Relaxed crystal structures

AuSbAs (P213), relaxed in r2SCAN:
{"group": "P2_13", "cell": {"a": 6.497}, "sites": [["Au", "4a", 0.0109, 0.0109, 0.0109], ["Sb", "4a", 0.381, 0.381, 0.381], ["As", "4a", 0.6177, 0.6177, 0.6177]]}
